Relaxed structures from a DFT study of SiMeCl3 adsorbed on bare Ru(0001)

They can include metastable forms and reference structures, such as a clean host or a free molecule. Learned potentials proposed many of the starting structures, and made any amorphous part.

A slab (CCl3H3Ru64Si), relaxed in r2SCAN+rVV10 with the first 32 atoms held:
72
Lattice="10.788 0 0 -5.394 9.3427 0 0 0 27" pbc="T T F"
Ru 0 1.557 5
Ru 2.697 1.557 5
Ru 5.394 1.557 5
Ru 8.091 1.557 5
Ru -1.349 3.893 5
Ru 1.349 3.893 5
Ru 4.045 3.893 5
Ru 6.743 3.893 5
Ru -2.697 6.229 5
Ru 0 6.229 5
Ru 2.697 6.229 5
Ru 5.394 6.229 5
Ru -4.045 8.564 5
Ru -1.349 8.564 5
Ru 1.349 8.564 5
Ru 4.045 8.564 5
Ru 1.349 0.779 7.126
Ru 4.045 0.779 7.126
Ru 6.743 0.779 7.126
Ru 9.44 0.779 7.126
Ru 0 3.114 7.126
Ru 2.697 3.114 7.126
Ru 5.394 3.114 7.126
Ru 8.091 3.114 7.126
Ru -1.349 5.45 7.126
Ru 1.349 5.45 7.126
Ru 4.045 5.45 7.126
Ru 6.743 5.45 7.126
Ru -2.697 7.786 7.126
Ru 0 7.786 7.126
Ru 2.697 7.786 7.126
Ru 5.394 7.786 7.126
Ru 8.101 1.549 9.248
Ru 0.007 1.552 9.249
Ru 5.4 1.55 9.248
Ru 1.359 3.886 9.239
Ru 4.05 3.887 9.247
Ru 6.751 3.889 9.246
Ru -2.689 6.223 9.249
Ru 0.008 6.226 9.24
Ru 2.704 6.223 9.243
Ru 5.404 6.227 9.245
Ru 1.354 8.556 9.248
Ru 4.059 8.557 9.245
Ru 2.706 1.551 9.251
Ru -1.338 3.889 9.253
Ru -4.035 8.561 9.265
Ru -1.34 8.559 9.251
Ru 1.346 0.791 11.34
Ru 4.081 0.796 11.291
Ru 6.745 0.77 11.294
Ru 9.418 0.776 11.287
Ru -0.009 3.136 11.287
Ru 2.718 3.132 11.292
Ru 5.393 3.113 11.294
Ru 8.099 3.112 11.295
Ru -1.33 5.424 11.287
Ru 1.347 5.444 11.297
Ru 6.734 5.422 11.289
Ru 4.051 5.451 11.296
Ru -2.683 7.769 11.34
Ru 0.029 7.786 11.291
Ru 2.704 7.782 11.297
Ru 5.368 7.762 11.289
Cl 1.057 0.962 13.94
H 4.5 1.053 13.872
Cl -2.669 7.443 13.942
C 4.156 0.853 14.895
Si -2.817 9.274 14.899
H 4.924 0.271 15.408
H 4.025 1.809 15.405
Cl -3.467 8.895 16.787

A slab (CCl3H3Ru64Si), relaxed in r2SCAN+rVV10 with the first 32 atoms held:
72
Lattice="10.788 0 0 -5.394 9.3427 0 0 0 27" pbc="T T F"
Ru 0 1.557 5
Ru 2.697 1.557 5
Ru 5.394 1.557 5
Ru 8.091 1.557 5
Ru -1.349 3.893 5
Ru 1.349 3.893 5
Ru 4.045 3.893 5
Ru 6.743 3.893 5
Ru -2.697 6.229 5
Ru 0 6.229 5
Ru 2.697 6.229 5
Ru 5.394 6.229 5
Ru -4.045 8.564 5
Ru -1.349 8.564 5
Ru 1.349 8.564 5
Ru 4.045 8.564 5
Ru 1.349 0.779 7.126
Ru 4.045 0.779 7.126
Ru 6.743 0.779 7.126
Ru 9.44 0.779 7.126
Ru 0 3.114 7.126
Ru 2.697 3.114 7.126
Ru 5.394 3.114 7.126
Ru 8.091 3.114 7.126
Ru -1.349 5.45 7.126
Ru 1.349 5.45 7.126
Ru 4.045 5.45 7.126
Ru 6.743 5.45 7.126
Ru -2.697 7.786 7.126
Ru 0 7.786 7.126
Ru 2.697 7.786 7.126
Ru 5.394 7.786 7.126
Ru 8.101 1.55 9.247
Ru 1.359 3.886 9.24
Ru 4.051 3.887 9.248
Ru 6.751 3.889 9.246
Ru 0.008 6.225 9.24
Ru 2.705 6.223 9.243
Ru 5.405 6.226 9.243
Ru 1.354 8.557 9.248
Ru 4.058 8.559 9.243
Ru 0.008 1.551 9.252
Ru 2.706 1.55 9.251
Ru 5.4 1.55 9.25
Ru -1.338 3.889 9.252
Ru -2.69 6.224 9.251
Ru -4.037 8.56 9.263
Ru -1.341 8.56 9.251
Ru 1.341 0.793 11.34
Ru 4.085 0.798 11.29
Ru 6.744 0.77 11.296
Ru 9.421 0.775 11.289
Ru -0.008 3.135 11.287
Ru 2.719 3.132 11.29
Ru 5.392 3.112 11.296
Ru 8.099 3.113 11.294
Ru -1.331 5.425 11.287
Ru 1.349 5.445 11.298
Ru 6.735 5.425 11.29
Ru 4.051 5.451 11.295
Ru -2.684 7.763 11.34
Ru 0.029 7.787 11.289
Ru 2.704 7.783 11.295
Ru 5.368 7.763 11.291
Cl 1.333 1.115 13.947
H 4.936 7.516 13.869
Cl -2.409 7.585 13.942
C 5.28 7.712 14.893
Si -3.924 8.624 14.9
H 5.403 6.754 15.403
H 4.514 8.3 15.405
Cl -3.272 8.995 16.789

A slab (CCl3H3Ru64Si), relaxed in r2SCAN+rVV10 with the first 32 atoms held:
72
Lattice="10.788 0 0 -5.394 9.3427 0 0 0 27" pbc="T T F"
Ru 0 1.557 5
Ru 2.697 1.557 5
Ru 5.394 1.557 5
Ru 8.091 1.557 5
Ru -1.349 3.893 5
Ru 1.349 3.893 5
Ru 4.045 3.893 5
Ru 6.743 3.893 5
Ru -2.697 6.229 5
Ru 0 6.229 5
Ru 2.697 6.229 5
Ru 5.394 6.229 5
Ru -4.045 8.564 5
Ru -1.349 8.564 5
Ru 1.349 8.564 5
Ru 4.045 8.564 5
Ru 1.349 0.779 7.126
Ru 4.045 0.779 7.126
Ru 6.743 0.779 7.126
Ru 9.44 0.779 7.126
Ru 0 3.114 7.126
Ru 2.697 3.114 7.126
Ru 5.394 3.114 7.126
Ru 8.091 3.114 7.126
Ru -1.349 5.45 7.126
Ru 1.349 5.45 7.126
Ru 4.045 5.45 7.126
Ru 6.743 5.45 7.126
Ru -2.697 7.786 7.126
Ru 0 7.786 7.126
Ru 2.697 7.786 7.126
Ru 5.394 7.786 7.126
Ru 0 1.552 9.219
Ru 1.356 3.883 9.243
Ru 4.06 3.888 9.25
Ru -2.683 6.214 9.245
Ru 2.712 6.224 9.24
Ru -4.041 8.562 9.226
Ru 1.357 8.556 9.248
Ru 4.051 8.565 9.248
Ru 8.099 1.549 9.259
Ru 2.708 1.553 9.256
Ru 5.402 1.555 9.256
Ru -1.342 3.893 9.252
Ru 6.746 3.877 9.255
Ru 0.009 6.228 9.256
Ru 5.396 6.223 9.254
Ru -1.339 8.564 9.257
Ru 1.347 0.803 11.325
Ru 4.081 0.758 11.338
Ru 6.779 0.782 11.29
Ru 9.439 0.783 11.294
Ru -0.028 3.115 11.284
Ru 5.428 3.118 11.291
Ru 8.1 3.092 11.293
Ru 2.701 3.156 11.331
Ru -1.307 5.429 11.288
Ru 6.743 5.438 11.305
Ru 1.339 5.465 11.282
Ru 4.039 5.458 11.283
Ru -2.703 7.754 11.289
Ru 0.029 7.764 11.287
Ru 2.688 7.782 11.296
Ru 5.4 7.781 11.314
Cl 6.743 6.94 13.245
Si 1.995 1.238 13.493
Cl 4.052 0.529 13.845
Cl 2.478 3.359 13.83
C 1.156 0.816 15.1
H 0.175 1.297 15.122
H -4.382 9.079 15.166
H 1.745 1.155 15.954

A slab (CCl3H3Ru64Si), relaxed in rev-vdW-DF2 with the first 32 atoms held:
72
Lattice="10.8452 0 0 -5.4226 9.3922 0 0 0 27.1431" pbc="T T F"
Ru 0 1.565 5.026
Ru 2.711 1.565 5.026
Ru 5.423 1.565 5.026
Ru 8.134 1.565 5.026
Ru -1.356 3.914 5.026
Ru 1.356 3.914 5.026
Ru 4.066 3.914 5.026
Ru 6.779 3.914 5.026
Ru -2.711 6.262 5.026
Ru 0 6.262 5.026
Ru 2.711 6.262 5.026
Ru 5.423 6.262 5.026
Ru -4.066 8.609 5.026
Ru -1.356 8.609 5.026
Ru 1.356 8.609 5.026
Ru 4.066 8.609 5.026
Ru 1.356 0.783 7.164
Ru 4.066 0.783 7.164
Ru 6.779 0.783 7.164
Ru 9.49 0.783 7.164
Ru 0 3.131 7.164
Ru 2.711 3.131 7.164
Ru 5.423 3.131 7.164
Ru 8.134 3.131 7.164
Ru -1.356 5.479 7.164
Ru 1.356 5.479 7.164
Ru 4.066 5.479 7.164
Ru 6.779 5.479 7.164
Ru -2.711 7.827 7.164
Ru 0 7.827 7.164
Ru 2.711 7.827 7.164
Ru 5.423 7.827 7.164
Ru 0.005 1.562 9.298
Ru 2.718 1.56 9.299
Ru 5.426 1.559 9.295
Ru 8.143 1.559 9.294
Ru -1.347 3.911 9.299
Ru 1.364 3.908 9.287
Ru 4.07 3.909 9.294
Ru 6.785 3.911 9.293
Ru -2.705 6.257 9.297
Ru 0.006 6.26 9.288
Ru 2.717 6.257 9.292
Ru 5.431 6.262 9.292
Ru -4.059 8.607 9.314
Ru -1.349 8.606 9.299
Ru 1.359 8.603 9.295
Ru 4.079 8.604 9.292
Ru 9.467 0.78 11.349
Ru -0.008 3.153 11.348
Ru -1.338 5.455 11.348
Ru 1.353 0.797 11.4
Ru 4.1 0.799 11.351
Ru 6.779 0.776 11.355
Ru 2.73 3.148 11.353
Ru 5.42 3.129 11.355
Ru 8.139 3.129 11.356
Ru 1.353 5.474 11.358
Ru 4.071 5.481 11.357
Ru 6.768 5.453 11.35
Ru -2.698 7.812 11.401
Ru 0.026 7.828 11.352
Ru 2.717 7.824 11.357
Ru 5.394 7.804 11.35
Cl 1.061 0.972 14.003
H 4.518 1.046 13.984
Cl -2.692 7.474 14.002
C 4.166 0.839 15.012
Si -2.849 9.311 14.986
H 4.931 0.24 15.53
H 4.03 1.797 15.536
Cl -3.544 8.907 16.869

A slab (CCl3H3Ru64Si), relaxed in vdW-DF2 with the first 32 atoms held:
72
Lattice="11.1785 0 0 -5.5893 9.6809 0 0 0 27.9774" pbc="T T F"
Ru 0 1.613 5.181
Ru 2.795 1.613 5.181
Ru 5.589 1.613 5.181
Ru 8.384 1.613 5.181
Ru -1.398 4.034 5.181
Ru 1.398 4.034 5.181
Ru 4.191 4.034 5.181
Ru 6.987 4.034 5.181
Ru -2.795 6.455 5.181
Ru 0 6.455 5.181
Ru 2.795 6.455 5.181
Ru 5.589 6.455 5.181
Ru -4.191 8.874 5.181
Ru -1.398 8.874 5.181
Ru 1.398 8.874 5.181
Ru 4.191 8.874 5.181
Ru 1.398 0.807 7.384
Ru 4.191 0.807 7.384
Ru 6.987 0.807 7.384
Ru 9.782 0.807 7.384
Ru 0 3.227 7.384
Ru 2.795 3.227 7.384
Ru 5.589 3.227 7.384
Ru 8.384 3.227 7.384
Ru -1.398 5.647 7.384
Ru 1.398 5.647 7.384
Ru 4.191 5.647 7.384
Ru 6.987 5.647 7.384
Ru -2.795 8.068 7.384
Ru 0 8.068 7.384
Ru 2.795 8.068 7.384
Ru 5.589 8.068 7.384
Ru 0.006 1.61 9.583
Ru 2.8 1.609 9.583
Ru 5.594 1.609 9.579
Ru 8.392 1.609 9.58
Ru -1.391 4.031 9.582
Ru 1.404 4.03 9.578
Ru 4.196 4.03 9.58
Ru 6.993 4.032 9.579
Ru -2.789 6.452 9.582
Ru 0.006 6.451 9.578
Ru 2.8 6.45 9.579
Ru 5.596 6.452 9.579
Ru -4.185 8.872 9.59
Ru -1.392 8.87 9.583
Ru 1.402 8.87 9.58
Ru 4.2 8.871 9.579
Ru 1.397 0.813 11.719
Ru 4.207 0.813 11.7
Ru 6.987 0.804 11.704
Ru 9.774 0.805 11.702
Ru -0.002 3.236 11.701
Ru 2.803 3.232 11.704
Ru 5.589 3.225 11.704
Ru 8.387 3.226 11.705
Ru -1.389 5.638 11.702
Ru 1.397 5.645 11.705
Ru 4.195 5.647 11.705
Ru 6.983 5.637 11.702
Ru -2.788 8.062 11.719
Ru 0.01 8.068 11.703
Ru 2.798 8.067 11.705
Ru 5.578 8.058 11.702
H 4.517 0.992 14.718
Cl 1.115 0.982 15.069
Cl -2.799 7.74 15.067
C 4.287 0.858 15.779
Si -2.907 9.619 15.972
H 5.099 0.297 16.247
H 4.214 1.841 16.249
Cl -3.388 9.342 17.968

A slab (CCl3H3Ru64Si), relaxed in rev-vdW-DF2 with the first 32 atoms held:
72
Lattice="10.8452 0 0 -5.4226 9.3922 0 0 0 27.1431" pbc="T T F"
Ru 0 1.565 5.026
Ru 2.711 1.565 5.026
Ru 5.423 1.565 5.026
Ru 8.134 1.565 5.026
Ru -1.356 3.914 5.026
Ru 1.356 3.914 5.026
Ru 4.066 3.914 5.026
Ru 6.779 3.914 5.026
Ru -2.711 6.262 5.026
Ru 0 6.262 5.026
Ru 2.711 6.262 5.026
Ru 5.423 6.262 5.026
Ru -4.066 8.609 5.026
Ru -1.356 8.609 5.026
Ru 1.356 8.609 5.026
Ru 4.066 8.609 5.026
Ru 1.356 0.783 7.164
Ru 4.066 0.783 7.164
Ru 6.779 0.783 7.164
Ru 9.49 0.783 7.164
Ru 0 3.131 7.164
Ru 2.711 3.131 7.164
Ru 5.423 3.131 7.164
Ru 8.134 3.131 7.164
Ru -1.356 5.479 7.164
Ru 1.356 5.479 7.164
Ru 4.066 5.479 7.164
Ru 6.779 5.479 7.164
Ru -2.711 7.827 7.164
Ru 0 7.827 7.164
Ru 2.711 7.827 7.164
Ru 5.423 7.827 7.164
Ru -0.002 1.562 9.268
Ru 2.722 1.563 9.303
Ru 5.429 1.564 9.304
Ru 8.141 1.558 9.306
Ru -1.35 3.914 9.299
Ru 1.361 3.905 9.291
Ru 4.08 3.91 9.298
Ru 6.78 3.899 9.303
Ru -2.698 6.249 9.293
Ru 0.007 6.262 9.301
Ru 2.725 6.258 9.287
Ru 5.422 6.256 9.3
Ru -4.064 8.607 9.275
Ru -1.348 8.61 9.305
Ru 1.363 8.602 9.295
Ru 4.071 8.611 9.295
Ru -0.03 3.133 11.346
Ru -1.315 5.458 11.35
Ru 1.347 5.498 11.343
Ru 4.056 5.486 11.345
Ru 0.028 7.805 11.347
Ru 1.353 0.807 11.383
Ru 4.101 0.763 11.399
Ru 6.812 0.785 11.351
Ru 9.488 0.788 11.355
Ru 5.455 3.135 11.353
Ru 8.141 3.111 11.354
Ru 2.714 3.173 11.392
Ru 6.778 5.465 11.365
Ru -2.715 7.797 11.351
Ru 2.702 7.822 11.357
Ru 5.423 7.824 11.374
Cl 6.778 6.985 13.301
Si 1.968 1.233 13.574
Cl 4.05 0.529 13.907
Cl 2.469 3.367 13.895
C 1.135 0.811 15.198
H 0.148 1.297 15.221
H -4.432 9.116 15.266
H 1.733 1.157 16.053

A slab (CCl3H3Ru64Si), relaxed in vdW-DF2 with the first 32 atoms held:
72
Lattice="11.1785 0 0 -5.5893 9.6809 0 0 0 27.9774" pbc="T T F"
Ru 0 1.613 5.181
Ru 2.795 1.613 5.181
Ru 5.589 1.613 5.181
Ru 8.384 1.613 5.181
Ru -1.398 4.034 5.181
Ru 1.398 4.034 5.181
Ru 4.191 4.034 5.181
Ru 6.987 4.034 5.181
Ru -2.795 6.455 5.181
Ru 0 6.455 5.181
Ru 2.795 6.455 5.181
Ru 5.589 6.455 5.181
Ru -4.191 8.874 5.181
Ru -1.398 8.874 5.181
Ru 1.398 8.874 5.181
Ru 4.191 8.874 5.181
Ru 1.398 0.807 7.384
Ru 4.191 0.807 7.384
Ru 6.987 0.807 7.384
Ru 9.782 0.807 7.384
Ru 0 3.227 7.384
Ru 2.795 3.227 7.384
Ru 5.589 3.227 7.384
Ru 8.384 3.227 7.384
Ru -1.398 5.647 7.384
Ru 1.398 5.647 7.384
Ru 4.191 5.647 7.384
Ru 6.987 5.647 7.384
Ru -2.795 8.068 7.384
Ru 0 8.068 7.384
Ru 2.795 8.068 7.384
Ru 5.589 8.068 7.384
Ru 0.001 1.607 9.554
Ru 2.805 1.611 9.595
Ru 5.594 1.61 9.594
Ru 8.391 1.606 9.591
Ru -1.393 4.035 9.582
Ru 1.403 4.025 9.574
Ru 4.202 4.03 9.587
Ru 6.986 4.019 9.589
Ru -2.783 6.439 9.579
Ru 5.589 6.448 9.585
Ru 0.006 6.455 9.582
Ru 2.809 6.45 9.57
Ru -4.19 8.878 9.565
Ru -1.393 8.875 9.595
Ru 1.404 8.868 9.579
Ru 4.199 8.877 9.585
Ru 4.232 0.782 11.745
Ru 7.023 0.808 11.698
Ru 9.781 0.813 11.7
Ru -0.036 3.231 11.683
Ru 5.62 3.228 11.698
Ru 8.39 3.207 11.698
Ru 2.794 3.279 11.735
Ru -1.352 5.626 11.692
Ru 6.986 5.626 11.709
Ru 1.389 5.669 11.684
Ru 4.177 5.656 11.688
Ru -2.792 8.032 11.688
Ru 0.03 8.045 11.69
Ru 2.785 8.063 11.701
Ru 5.582 8.067 11.718
Ru 1.398 0.842 11.763
Cl 6.977 7.159 13.767
Si 1.941 1.21 14.053
Cl 4.046 0.496 14.408
Cl 2.418 3.378 14.396
C 1.056 0.752 15.659
H 0.077 1.238 15.674
H -4.679 9.352 15.701
H 1.631 1.075 16.529
